Relaxed surfaces of AlTaW2 (P4/nmm)

Miller indices refer to the conventional cell with roughly a = 3.2 Å, c = 12.6 Å. A slab's termination, or an adsorbate's site, needn't be the most stable one. Unless it was free, the lattice is the bulk crystal's, which may come from another functional.

A (001) slab (2 Al, 2 Ta and 4 W atoms), relaxed in r2SCAN:
8
Lattice="3.1918 0 0 0 3.1918 0 0 0 26.1121" pbc="T T F"
Al 2.394 2.394 7.634
Ta 0.798 0.798 9.103
W 2.394 2.394 10.711
W 0.798 0.798 12.264
W 2.394 2.394 13.848
W 0.798 0.798 15.401
Ta 2.394 2.394 17.009
Al 0.798 0.798 18.478
